Relaxed structures: V3Ru5

In V3Ru5, one V atom in 12 (8-fold site) was replaced by Fe, Mo or Hf. All runs used one cell of 32 atoms, in which the atoms and the lattice relaxed.

V3Ru5 (Pbam), relaxed in PBEsol:
{"group": "Pbam", "cell": {"a": 5.187, "b": 10.01, "c": 4.081}, "sites": [["Ru", "2c", 0, 0.5, 0], ["Ru", "4g", 0.1291, 0.7686, 0], ["Ru", "4h", 0.1756, 0.1088, 0.5], ["V", "2a", 0, 0, 0], ["V", "4h", 0.148, 0.3586, 0.5]]}

Fe substituting for V (8-fold site) in V3Ru5 (Pbam), 1 in 12, spin-polarized, relaxed in r2SCAN:
{"group": "C2/m", "cell": {"a": 10.421, "b": 8.197, "c": 10.053, "beta": 90.01}, "sites": [["Fe", "2a", 0, 0, 0], ["Ru", "2c", 0, 0, 0.5], ["Ru", "2d", 0, 0.5, 0.5], ["Ru", "4i", 0.066, 0, 0.2328], ["Ru", "4i", 0.0672, 0.5, 0.2305], ["Ru", "4i", 0.183, 0.5, 0.7323], ["Ru", "4i", 0.1835, 0, 0.7292], ["Ru", "4i", 0.2486, 0.5, 0.0018], ["Ru", "8j", 0.0875, 0.2484, 0.8896], ["Ru", "8j", 0.163, 0.2505, 0.391], ["V", "2b", 0, 0.5, 0], ["V", "4i", 0.25, 0, 0.4989], ["V", "8j", 0.0729, 0.2502, 0.6417], ["V", "8j", 0.1756, 0.2472, 0.1396]]}

Fe substituting for V (8-fold site) in V3Ru5 (Pbam), 1 in 12, spin-polarized, relaxed in PBEsol:
{"group": "C2/m", "cell": {"a": 10.376, "b": 8.131, "c": 10.012, "beta": 90.17}, "sites": [["Fe", "2a", 0, 0, 0], ["Ru", "2c", 0, 0, 0.5], ["Ru", "2d", 0, 0.5, 0.5], ["Ru", "4i", 0.0625, 0, 0.2336], ["Ru", "4i", 0.0639, 0.5, 0.2317], ["Ru", "4i", 0.1864, 0.5, 0.7339], ["Ru", "4i", 0.1867, 0, 0.7302], ["Ru", "4i", 0.2494, 0.5, 0.0021], ["Ru", "8j", 0.0879, 0.2474, 0.8904], ["Ru", "8j", 0.1622, 0.2503, 0.391], ["V", "2b", 0, 0.5, 0], ["V", "4i", 0.2498, 0.5, 0.5011], ["V", "8j", 0.0737, 0.2504, 0.6422], ["V", "8j", 0.1755, 0.2468, 0.1403]]}

Mo substituting for V (8-fold site) in V3Ru5 (Pbam), 1 in 12, relaxed in r2SCAN:
{"group": "C2/m", "cell": {"a": 10.433, "b": 8.25, "c": 10.092, "beta": 90.17}, "sites": [["Mo", "2a", 0, 0, 0], ["Ru", "2c", 0, 0, 0.5], ["Ru", "2d", 0, 0.5, 0.5], ["Ru", "4i", 0.0675, 0.5, 0.23], ["Ru", "4i", 0.0685, 0, 0.2342], ["Ru", "4i", 0.1825, 0.5, 0.7276], ["Ru", "4i", 0.1827, 0, 0.7297], ["Ru", "4i", 0.2475, 0.5, 0.0004], ["Ru", "8j", 0.089, 0.2541, 0.8903], ["Ru", "8j", 0.1622, 0.2502, 0.3918], ["V", "2b", 0, 0.5, 0], ["V", "4i", 0.2498, 0.5, 0.4994], ["V", "8j", 0.0745, 0.2501, 0.6406], ["V", "8j", 0.1761, 0.2511, 0.1437]]}

Mo substituting for V (8-fold site) in V3Ru5 (Pbam), 1 in 12, relaxed in PBEsol:
{"group": "C2/m", "cell": {"a": 10.4, "b": 8.185, "c": 10.046, "beta": 90.33}, "sites": [["Mo", "2a", 0, 0, 0], ["Ru", "2c", 0, 0, 0.5], ["Ru", "2d", 0, 0.5, 0.5], ["Ru", "4i", 0.064, 0.5, 0.2315], ["Ru", "4i", 0.0647, 0, 0.2361], ["Ru", "4i", 0.1861, 0.5, 0.7292], ["Ru", "4i", 0.1862, 0, 0.731], ["Ru", "4i", 0.247, 0.5, 0.0008], ["Ru", "8j", 0.0897, 0.2541, 0.8902], ["Ru", "8j", 0.1617, 0.2502, 0.3919], ["V", "2b", 0, 0.5, 0], ["V", "4i", 0.2499, 0.5, 0.4995], ["V", "8j", 0.0749, 0.2501, 0.6409], ["V", "8j", 0.1756, 0.2508, 0.1438]]}

Hf substituting for V (8-fold site) in V3Ru5 (Pbam), 1 in 12, relaxed in r2SCAN:
{"group": "C2/m", "cell": {"a": 10.471, "b": 8.262, "c": 10.125, "beta": 90.31}, "sites": [["Hf", "2a", 0, 0, 0], ["Ru", "2c", 0, 0, 0.5], ["Ru", "2d", 0, 0.5, 0.5], ["Ru", "4i", 0.0681, 0.5, 0.7685], ["Ru", "4i", 0.0697, 0, 0.7594], ["Ru", "4i", 0.1818, 0.5, 0.2735], ["Ru", "4i", 0.182, 0, 0.2696], ["Ru", "4i", 0.2435, 0.5, 0.9982], ["Ru", "8j", 0.0897, 0.2592, 0.1142], ["Ru", "8j", 0.1637, 0.2513, 0.608], ["V", "2b", 0, 0.5, 0], ["V", "4i", 0.2498, 0.5, 0.5004], ["V", "8j", 0.0721, 0.2491, 0.3601], ["V", "8j", 0.1768, 0.2515, 0.8572]]}

Hf substituting for V (8-fold site) in V3Ru5 (Pbam), 1 in 12, relaxed in PBEsol:
{"group": "C2/m", "cell": {"a": 10.435, "b": 8.198, "c": 10.078, "beta": 90.24}, "sites": [["Hf", "2a", 0, 0, 0], ["Ru", "2c", 0, 0, 0.5], ["Ru", "2d", 0, 0.5, 0.5], ["Ru", "4i", 0.0651, 0.5, 0.7672], ["Ru", "4i", 0.0662, 0, 0.7578], ["Ru", "4i", 0.1849, 0.5, 0.2717], ["Ru", "4i", 0.1853, 0, 0.268], ["Ru", "4i", 0.243, 0.5, 0.9979], ["Ru", "8j", 0.0902, 0.259, 0.114], ["Ru", "8j", 0.1632, 0.2514, 0.6079], ["V", "2b", 0, 0.5, 0], ["V", "4i", 0.2499, 0.5, 0.5002], ["V", "8j", 0.0724, 0.2489, 0.3597], ["V", "8j", 0.1765, 0.2514, 0.8567]]}
